Relaxed structures from a DFT study of W on Al's site at the antiphase boundary on (111) in Al3Sc (Pm-3m); with a shift of 1/2[1-10]

They can include metastable forms, forms that only their symmetry keeps from distorting, and reference structures, such as a clean host or a free molecule. Many lattices were held, and may come from another functional. Learned potentials proposed many of the starting structures, and made any amorphous part.

A periodic cell with the fault and a point defect at one site (89 Al, 30 Sc and 1 W atoms), relaxed in r2SCAN:
120
Lattice="8.668 -5.0045 0 0 10.0089 0 -1.3233 -0.764 23.8089" pbc="T T T"
Sc 5.729 -3.376 1.203
Al 1.394 -0.872 1.208
Al 4.283 -0.873 1.209
Al 7.173 -0.875 1.205
Al -0.051 1.63 1.207
Sc 2.838 1.63 1.207
Al 5.728 1.629 1.206
Al 1.394 4.133 1.206
Al 4.283 4.133 1.206
Al 7.174 4.131 1.207
Sc -0.05 6.634 1.201
Al 2.837 6.635 1.21
Al 7.169 -4.204 3.577
Sc 2.844 -1.699 3.57
Al 5.732 -1.707 3.573
Al 1.396 0.801 3.578
Al 4.284 0.8 3.578
Al 7.18 0.801 3.57
Sc -0.047 3.302 3.559
Al 2.84 3.304 3.578
Sc 5.729 3.297 3.563
Al 1.392 5.809 3.575
Al 4.291 5.808 3.577
Al -0.05 8.302 3.576
Al 4.294 -2.521 5.941
Al 7.182 -2.531 5.935
Sc -0.051 -0.036 5.949
Sc 5.737 -0.035 5.937
Al 1.397 2.478 5.935
Al 7.172 2.466 5.934
Al -0.044 4.976 5.933
Sc 2.844 4.99 5.948
Al 5.731 4.979 5.93
Al 1.403 7.484 5.939
Al 2.851 -0.035 5.959
Al 4.304 2.478 5.953
Sc 5.741 -3.364 8.319
Al 1.38 -0.853 8.309
Al 7.171 -0.858 8.295
Al -0.052 1.631 8.32
Sc 2.825 1.67 8.312
Al 7.178 4.133 8.294
Al 1.416 4.175 8.317
Al 4.269 4.176 8.294
Sc -0.045 6.645 8.309
Al 2.85 6.673 8.312
Al 4.341 -0.78 8.412
Al 5.697 1.604 8.365
Sc 2.851 -1.663 10.624
Sc -0.052 3.335 10.571
Sc 5.737 3.344 10.584
Al 5.71 -1.586 10.747
Al 1.481 0.849 10.741
Al 7.055 0.799 10.656
Al 7.201 -4.174 10.768
W 4.286 0.87 10.758
Al 2.868 3.29 10.764
Al 1.389 5.829 10.776
Al 4.304 5.855 10.756
Al -0.046 8.323 10.777
Al 2.938 0.01 13.03
Al 5.723 0 12.985
Al 4.363 -2.499 13.103
Al 0.062 0.013 13.115
Al 7.242 2.531 13.078
Al 1.446 2.558 13.083
Al -0.031 5.033 13.069
Al 2.89 5.02 13.087
Al 5.809 5.023 13.085
Sc 4.342 2.521 13.243
Sc 7.252 -2.498 13.271
Sc 1.46 7.509 13.291
Sc 4.384 -0.823 15.549
Al 7.264 -0.807 15.543
Al 2.919 1.671 15.531
Al 5.831 1.678 15.519
Sc 1.48 4.199 15.53
Al 4.383 4.195 15.544
Sc 7.282 4.194 15.537
Al 2.948 6.685 15.546
Al 5.814 -3.329 15.552
Al 1.501 -0.803 15.551
Al 0.054 1.691 15.551
Al 0.03 6.685 15.557
Al 7.277 -4.144 17.918
Al 2.935 -1.653 17.915
Al 5.833 -1.649 17.923
Sc 1.502 0.857 17.908
Al 4.386 0.861 17.912
Sc 7.27 0.857 17.904
Al 0.044 3.355 17.911
Al 2.941 3.36 17.915
Al 5.823 3.355 17.908
Al 1.494 5.863 17.92
Sc 4.387 5.859 17.908
Al 0.054 8.362 17.92
Al 4.395 -2.477 20.282
Sc 7.285 -2.477 20.296
Al 0.058 0.025 20.282
Al 2.955 0.025 20.278
Al 5.836 0.024 20.28
Al 1.505 2.533 20.278
Sc 4.395 2.528 20.289
Al 7.283 2.531 20.279
Al 0.064 5.03 20.276
Al 2.946 5.028 20.28
Al 5.844 5.027 20.277
Sc 1.505 7.533 20.297
Al 5.844 -3.308 22.649
Al 1.511 -0.805 22.649
Al 7.289 -0.807 22.647
Al 0.065 1.698 22.648
Al 2.956 1.696 22.648
Al 5.842 1.697 22.648
Al 4.399 4.199 22.648
Al 0.065 6.701 22.649
Al 2.955 6.701 22.65
Sc 4.399 -0.806 22.652
Sc 1.51 4.199 22.65
Sc 7.29 4.199 22.651

A periodic cell with the fault and a point defect at one site (89 Al, 30 Sc and 1 W atoms), relaxed in r2SCAN:
120
Lattice="8.668 -5.0045 0 0 10.0089 0 -1.3233 -0.764 23.8089" pbc="T T T"
Sc 5.714 -3.374 1.203
Al 1.382 -0.871 1.208
Al 4.27 -0.87 1.207
Al 7.162 -0.874 1.206
Al -0.063 1.632 1.208
Sc 2.828 1.633 1.206
Al 5.716 1.631 1.204
Al 1.382 4.133 1.207
Al 4.27 4.135 1.204
Al 7.161 4.135 1.208
Sc -0.065 6.636 1.203
Al 2.824 6.639 1.206
Al 7.156 -4.208 3.579
Sc 2.823 -1.701 3.57
Al 5.717 -1.715 3.581
Al 1.38 0.797 3.58
Al 4.268 0.796 3.582
Al 7.163 0.797 3.575
Sc -0.062 3.295 3.57
Al 2.823 3.299 3.582
Sc 5.712 3.298 3.566
Al 1.373 5.808 3.581
Al 4.272 5.805 3.575
Al -0.067 8.302 3.579
Al 4.277 -2.54 5.935
Al 7.172 -2.542 5.946
Sc 5.723 -0.043 5.949
Al 7.166 2.468 5.941
Al -0.061 4.974 5.935
Sc 2.824 4.978 5.949
Al 5.72 4.971 5.941
Al 1.385 7.482 5.946
Sc -0.058 -0.034 5.964
Al 2.826 -0.04 5.966
Al 1.378 2.467 5.966
Al 4.275 2.468 5.96
Sc 5.719 -3.382 8.318
Al 4.305 -0.873 8.299
Al 7.165 -0.886 8.301
Sc 2.829 1.633 8.348
Al 5.714 1.615 8.317
Al 4.256 4.14 8.317
Al 7.175 4.142 8.311
Al 1.397 4.164 8.299
Sc -0.07 6.644 8.318
Al 2.815 6.648 8.301
Al 1.349 -0.811 8.427
Al -0.028 1.574 8.427
Sc 2.876 -1.709 10.596
Sc -0.042 3.345 10.596
Sc 5.746 3.317 10.577
Al 4.257 0.799 10.749
Al 7.181 0.832 10.724
Al 2.821 3.287 10.749
Al 4.311 5.803 10.724
Al 7.298 -4.212 10.763
Al 5.753 -1.698 10.766
Al 1.406 5.832 10.766
Al 0.001 8.426 10.763
W 1.448 0.836 10.991
Al 7.258 2.53 13.045
Al 5.819 5.02 13.045
Al 4.387 -2.505 13.071
Al 0.043 0.025 13.118
Al 2.936 -0.019 13.09
Al 5.819 0.011 13.064
Al 1.451 2.552 13.09
Al 2.919 5.034 13.064
Al 0.024 5.051 13.071
Sc 4.326 2.498 13.213
Sc 7.279 -2.493 13.265
Sc 1.48 7.55 13.265
Al 5.82 -3.311 15.536
Al 1.509 -0.791 15.549
Sc 4.392 -0.797 15.505
Al 7.28 -0.789 15.535
Al 0.07 1.702 15.549
Al 2.937 1.696 15.549
Al 5.847 1.707 15.515
Sc 1.506 4.202 15.505
Al 4.402 4.21 15.515
Sc 7.296 4.212 15.505
Al 0.042 6.696 15.536
Al 2.956 6.699 15.535
Al 7.282 -4.137 17.904
Al 2.945 -1.638 17.902
Al 5.837 -1.634 17.902
Sc 1.506 0.87 17.915
Al 4.394 0.869 17.903
Sc 7.283 0.87 17.897
Al 0.054 3.369 17.902
Al 2.949 3.371 17.903
Al 5.832 3.367 17.888
Al 1.504 5.872 17.902
Sc 4.395 5.872 17.897
Al 0.058 8.375 17.904
Al 4.395 -2.464 20.268
Sc 7.285 -2.468 20.284
Al 0.056 0.033 20.278
Al 2.955 0.033 20.272
Al 5.838 0.034 20.271
Al 1.506 2.542 20.272
Sc 4.395 2.537 20.282
Al 7.283 2.54 20.27
Al 0.063 5.038 20.268
Al 2.948 5.039 20.271
Al 5.842 5.037 20.27
Sc 1.505 7.543 20.284
Al 5.838 -3.303 22.644
Al 1.504 -0.802 22.646
Sc 4.395 -0.802 22.644
Al 7.284 -0.802 22.644
Al 0.058 1.703 22.646
Al 2.948 1.702 22.644
Al 5.837 1.701 22.643
Sc 1.503 4.207 22.644
Al 4.391 4.204 22.643
Sc 7.281 4.203 22.647
Al 0.059 6.707 22.644
Al 2.947 6.709 22.644

A periodic cell with the fault and a point defect at one site (89 Al, 30 Sc and 1 W atoms), relaxed in r2SCAN:
120
Lattice="8.668 -5.0045 0 0 10.0089 0 -1.3233 -0.764 23.8089" pbc="T T T"
Sc 5.727 -3.379 1.205
Al 1.392 -0.872 1.205
Al 4.284 -0.873 1.207
Al 7.169 -0.874 1.204
Al -0.052 1.628 1.206
Sc 2.839 1.629 1.207
Al 5.728 1.629 1.203
Al 1.39 4.131 1.208
Al 4.283 4.13 1.205
Al 7.173 4.131 1.203
Sc -0.054 6.634 1.199
Al 2.836 6.637 1.207
Al 7.162 -4.214 3.578
Sc 2.839 -1.701 3.562
Al 5.726 -1.708 3.567
Al 1.395 0.796 3.566
Al 4.281 0.807 3.581
Al 7.174 0.795 3.571
Sc -0.055 3.29 3.562
Al 2.844 3.289 3.58
Sc 5.731 3.295 3.555
Al 1.382 5.804 3.565
Al 4.292 5.799 3.578
Al -0.05 8.297 3.573
Al 7.166 -2.552 5.926
Al 4.275 -2.529 5.931
Sc -0.044 -0.037 5.937
Al 2.845 -0.016 5.927
Sc 5.732 -0.04 5.94
Al 1.387 2.47 5.933
Al 7.173 2.466 5.924
Al -0.056 4.961 5.945
Sc 2.815 4.982 5.918
Al 1.396 7.481 5.948
Al 4.317 2.533 6.021
Al 5.693 4.92 6.012
Sc 5.736 -3.333 8.313
Al 1.361 -0.87 8.301
Al 4.291 -0.846 8.305
Al 7.162 -0.845 8.295
Al -0.061 1.63 8.304
Sc 2.815 1.619 8.324
Al 5.681 1.729 8.273
Al 7.076 4.131 8.263
Al 1.489 4.163 8.336
W 4.266 4.162 8.301
Sc -0.063 6.641 8.308
Al 2.853 6.566 8.324
Sc 2.831 -1.674 10.578
Sc -0.061 3.33 10.575
Sc 5.721 3.316 10.589
Al 4.236 5.781 10.591
Al 1.401 0.834 10.75
Al 7.142 0.807 10.699
Al 2.879 3.351 10.676
Al 7.193 -4.182 10.795
Al 5.716 -1.71 10.791
Al 4.288 0.814 10.799
Al 1.368 5.846 10.776
Al -0.052 8.334 10.758
Al 4.356 -2.477 13.075
Al 0.041 0.024 13.128
Al 2.92 0.011 13.093
Al 5.817 0.012 13.131
Al 1.486 2.541 13.063
Al 7.247 2.519 13.084
Al 0.016 5.034 13.076
Al 2.931 5.027 13.055
Al 5.792 5.034 13.065
Sc 7.264 -2.483 13.281
Sc 4.368 2.516 13.284
Sc 1.467 7.534 13.281
Al 7.284 -0.793 15.55
Al 0.066 1.698 15.548
Sc 1.51 4.204 15.525
Al 4.391 4.213 15.547
Sc 7.273 4.202 15.542
Al 2.955 6.706 15.546
Al 5.819 -3.31 15.552
Al 1.5 -0.796 15.553
Sc 4.389 -0.8 15.556
Al 2.933 1.69 15.557
Al 5.84 1.695 15.553
Al 0.04 6.694 15.551
Al 7.282 -4.136 17.922
Al 2.938 -1.643 17.92
Al 5.841 -1.636 17.926
Sc 1.504 0.866 17.913
Al 4.394 0.867 17.926
Sc 7.283 0.867 17.91
Al 0.052 3.365 17.914
Al 2.95 3.369 17.92
Al 5.828 3.363 17.918
Al 1.504 5.872 17.92
Sc 4.395 5.871 17.908
Al 0.061 8.372 17.924
Al 4.398 -2.467 20.28
Sc 7.29 -2.47 20.296
Al 0.061 0.03 20.285
Al 2.957 0.029 20.281
Al 5.842 0.03 20.283
Al 1.51 2.54 20.28
Sc 4.398 2.534 20.297
Al 7.288 2.538 20.28
Al 0.069 5.036 20.279
Al 2.951 5.035 20.282
Al 5.847 5.034 20.279
Sc 1.51 7.539 20.298
Al 5.846 -3.305 22.65
Sc 4.401 -0.804 22.648
Al 7.29 -0.804 22.648
Al 0.065 1.7 22.65
Al 5.844 1.699 22.649
Al 4.4 4.199 22.65
Sc 7.29 4.202 22.648
Al 0.066 6.703 22.647
Al 2.956 6.705 22.649
Al 1.511 -0.804 22.651
Al 2.956 1.699 22.651
Sc 1.51 4.202 22.651

A periodic cell with the fault and a point defect at one site (89 Al, 30 Sc and 1 W atoms), relaxed in r2SCAN:
120
Lattice="8.668 -5.0045 0 0 10.0089 0 -1.3233 -0.764 23.8089" pbc="T T T"
Sc 5.735 -3.34 1.202
Al 4.273 -0.868 1.205
Al 7.171 -0.854 1.205
Al -0.06 1.635 1.204
Sc 2.811 1.604 1.203
Al 5.681 1.73 1.18
W 4.272 4.138 1.203
Al 7.063 4.121 1.18
Al 1.482 4.152 1.23
Al 2.864 6.545 1.227
Sc -0.061 6.639 1.202
Al 1.376 9.126 1.204
Al 2.851 3.354 3.489
Al 4.24 5.756 3.486
Al 7.155 -4.194 3.578
Sc 2.809 -1.693 3.559
Al 5.695 -1.72 3.584
Al 1.386 0.825 3.581
Al 4.26 0.797 3.578
Al 7.152 0.803 3.557
Sc -0.082 3.311 3.559
Sc 5.724 3.297 3.577
Al 1.366 5.813 3.578
Al -0.07 8.312 3.56
Al 4.259 -2.538 5.921
Al 7.163 -2.521 5.941
Sc -0.069 -0.021 5.942
Al 2.816 -0.033 5.936
Sc 5.701 -0.035 5.942
Al 1.378 2.483 5.921
Al 4.256 2.482 5.924
Al 7.153 2.472 5.934
Al -0.076 4.976 5.929
Al 5.698 4.988 5.919
Al 1.38 7.488 5.934
Sc 2.81 4.982 5.95
Sc 5.707 -3.366 8.306
Al 1.37 -0.861 8.303
Al 4.276 -0.855 8.296
Al 7.146 -0.863 8.303
Al -0.072 1.637 8.299
Sc 2.82 1.643 8.303
Al 5.706 1.629 8.299
Al 4.254 4.145 8.302
Al 1.386 4.153 8.3
Al 7.172 4.153 8.295
Sc -0.071 6.646 8.314
Al 2.814 6.638 8.305
Sc 2.843 -1.689 10.58
Sc -0.047 3.316 10.58
Sc 5.734 3.316 10.571
Al 1.389 0.81 10.721
Al 7.166 0.808 10.726
Al 4.278 5.814 10.721
Al 7.18 -4.187 10.774
Al 5.737 -1.69 10.772
Al 4.289 0.817 10.773
Al 2.848 3.317 10.773
Al 1.399 5.823 10.773
Al -0.041 8.322 10.777
Al 4.371 -2.482 13.076
Al 0.05 0.025 13.128
Al 2.93 0.018 13.078
Al 5.83 0.024 13.127
Al 1.483 2.523 13.076
Al 7.261 2.527 13.078
Al 0.04 5.022 13.079
Al 2.942 5.033 13.127
Al 5.817 5.023 13.079
Sc 7.265 -2.482 13.278
Sc 4.376 2.523 13.276
Sc 1.485 7.529 13.277
Sc 4.401 -0.805 15.539
Al 7.291 -0.798 15.55
Al 5.853 1.696 15.549
Sc 1.509 4.2 15.544
Sc 7.291 4.201 15.541
Al 2.964 6.7 15.549
Al 5.83 -3.317 15.555
Al 1.513 -0.796 15.552
Al 0.073 1.694 15.55
Al 2.941 1.689 15.555
Al 4.402 4.208 15.55
Al 0.052 6.693 15.553
Al 7.294 -4.143 17.924
Al 2.952 -1.643 17.919
Al 5.849 -1.641 17.922
Sc 1.518 0.864 17.912
Al 4.406 0.862 17.92
Sc 7.294 0.862 17.905
Al 0.058 3.358 17.92
Al 2.963 3.363 17.922
Al 5.843 3.359 17.916
Al 1.515 5.871 17.925
Sc 4.404 5.866 17.912
Al 0.071 8.371 17.922
Al 4.41 -2.467 20.273
Sc 7.295 -2.479 20.297
Al 0.069 0.026 20.275
Al 2.969 0.036 20.287
Al 5.851 0.024 20.283
Al 1.526 2.525 20.288
Sc 4.413 2.528 20.29
Al 7.3 2.535 20.281
Al 0.074 5.034 20.273
Al 2.972 5.03 20.291
Al 5.85 5.027 20.285
Sc 1.523 7.541 20.298
Al 5.839 -3.325 22.636
Al 1.526 -0.785 22.638
Sc 4.412 -0.811 22.648
Al 0.063 1.695 22.645
Al 5.853 1.697 22.643
Sc 1.495 4.21 22.627
Sc 7.303 4.197 22.646
Al 2.957 6.71 22.645
Al 7.29 -0.81 22.663
Al 2.986 1.754 22.734
Al 4.37 4.149 22.731
Al 0.073 6.707 22.661

A periodic cell with the fault and a point defect at one site (89 Al, 30 Sc and 1 W atoms), relaxed in r2SCAN:
120
Lattice="8.668 -5.0045 0 0 10.0089 0 -1.3233 -0.764 23.8089" pbc="T T T"
Al 8.571 -3.465 1.228
Sc 5.702 -3.343 1.202
Al 4.265 -0.856 1.204
Al 7.164 -0.869 1.203
Sc 2.829 1.633 1.203
Al 5.753 1.727 1.178
Al 1.391 4.122 1.204
Al 4.372 4.119 1.178
W 7.164 4.136 1.203
Sc -0.044 6.61 1.202
Al 2.829 6.639 1.203
Al 1.285 9.156 1.228
Al 7.197 -4.254 3.487
Al -0.086 8.36 3.487
Sc 2.848 -1.696 3.559
Al 5.74 -1.722 3.586
Al 1.399 0.808 3.575
Al 4.282 0.801 3.561
Al 7.174 0.8 3.575
Sc -0.045 3.314 3.559
Al 2.835 3.308 3.561
Sc 5.711 3.297 3.575
Al 1.378 5.832 3.586
Al 4.28 5.813 3.575
Al 4.284 -2.526 5.937
Al 7.186 -2.533 5.927
Sc -0.04 -0.023 5.948
Al 2.845 -0.029 5.928
Sc 5.735 -0.034 5.943
Al 1.398 2.479 5.928
Al 4.292 2.478 5.94
Al 7.189 2.477 5.919
Al -0.045 4.973 5.937
Sc 2.839 4.984 5.943
Al 5.74 4.987 5.919
Al 1.4 7.49 5.927
Sc 5.736 -3.364 8.306
Al 1.393 -0.856 8.304
Al 4.301 -0.855 8.301
Al 7.172 -0.861 8.3
Al -0.045 1.634 8.304
Sc 2.844 1.642 8.312
Al 5.73 1.63 8.3
Al 4.276 4.147 8.3
Al 1.411 4.152 8.301
Al 7.192 4.152 8.301
Sc -0.046 6.65 8.306
Al 2.84 6.641 8.3
Sc 2.855 -1.688 10.579
Sc -0.034 3.316 10.579
Sc 5.744 3.316 10.572
Al 1.403 0.81 10.719
Al 7.181 0.81 10.723
Al 4.292 5.814 10.723
Al 7.194 -4.188 10.774
Al 5.748 -1.69 10.773
Al 4.303 0.818 10.777
Al 2.86 3.317 10.777
Al 1.411 5.823 10.773
Al -0.03 8.324 10.774
Al 4.372 -2.482 13.077
Al 0.046 0.026 13.126
Al 2.926 0.02 13.076
Al 5.826 0.028 13.129
Al 1.481 2.524 13.076
Al 7.26 2.525 13.077
Al 0.036 5.027 13.077
Al 2.938 5.032 13.129
Al 5.816 5.025 13.077
Sc 7.263 -2.478 13.278
Sc 4.374 2.525 13.282
Sc 1.486 7.529 13.278
Sc 4.387 -0.806 15.539
Sc 1.495 4.202 15.539
Sc 7.275 4.2 15.546
Al 5.818 -3.316 15.553
Al 1.499 -0.798 15.55
Al 7.277 -0.796 15.552
Al 0.058 1.697 15.55
Al 2.926 1.689 15.553
Al 5.838 1.696 15.553
Al 4.388 4.208 15.553
Al 0.037 6.697 15.553
Al 2.949 6.7 15.552
Al 7.272 -4.138 17.924
Al 2.931 -1.645 17.917
Al 5.827 -1.64 17.925
Sc 1.494 0.862 17.905
Al 4.38 0.862 17.92
Sc 7.271 0.863 17.912
Al 0.041 3.361 17.917
Al 2.937 3.363 17.92
Al 5.818 3.359 17.917
Al 1.494 5.867 17.925
Sc 4.383 5.865 17.912
Al 0.052 8.367 17.924
Al 4.383 -2.468 20.273
Sc 7.269 -2.469 20.296
Al 0.05 0.029 20.276
Al 2.94 0.024 20.28
Al 5.824 0.034 20.289
Al 1.491 2.534 20.28
Sc 4.375 2.526 20.29
Al 7.265 2.525 20.288
Al 0.054 5.03 20.273
Al 2.942 5.026 20.289
Al 5.819 5.029 20.288
Sc 1.496 7.529 20.296
Al 5.831 -3.301 22.644
Sc 4.377 -0.813 22.647
Al 7.262 -0.787 22.637
Al 2.935 1.695 22.643
Sc 1.484 4.197 22.647
Sc 7.289 4.209 22.626
Al 0.056 6.7 22.644
Al 2.949 6.683 22.637
Al 1.497 -0.81 22.661
Al 0.047 1.702 22.661
Al 5.799 1.754 22.732
Al 4.419 4.145 22.732
